Relaxed surfaces of WAl6O12 (R-3)

Miller indices refer to the conventional cell with roughly a = 5.3 Å, c = 24.3 Å. A slab's termination, or an adsorbate's site, needn't be the most stable one. Unless it was free, the lattice is the bulk crystal's, which may come from another functional.

A (0001) slab (12 Al, 24 O and 2 W atoms), relaxed in r2SCAN:
38
Lattice="5.1922 0 0 -2.5961 4.4966 0 0 0 30.7182" pbc="T T F"
O 3.442 0 7.358
O 0.875 1.515 7.358
O -1.721 2.981 7.358
Al 1.727 0 7.937
Al -0.864 1.496 7.937
Al 1.732 3.001 7.937
O 1.541 0 9.609
O -0.77 1.335 9.609
O 1.825 3.162 9.609
W 0 0 10.735
O 3.651 0.001 11.862
O 0.771 1.334 11.862
O 3.366 3.162 11.862
Al 3.466 0.001 13.534
Al 0.864 1.495 13.534
Al 3.459 3.001 13.534
O -0.874 1.516 14.102
O 1.72 2.981 14.102
O -0.846 4.495 14.102
O 3.472 0.017 16.616
O 0.874 1.481 16.616
O 3.442 2.999 16.616
Al -0.864 1.503 17.185
Al 1.726 2.997 17.185
Al -0.863 4.493 17.185
O -0.771 1.664 18.856
O 1.541 2.997 18.856
O -0.77 4.333 18.856
W 0 2.998 19.983
O 0.77 1.663 21.11
O -1.541 2.998 21.11
O 0.771 4.332 21.11
Al 0.864 1.502 22.781
Al -1.727 2.998 22.781
Al 0.864 4.493 22.781
O 1.721 0.017 23.36
O 4.317 1.482 23.36
O 1.75 2.998 23.36
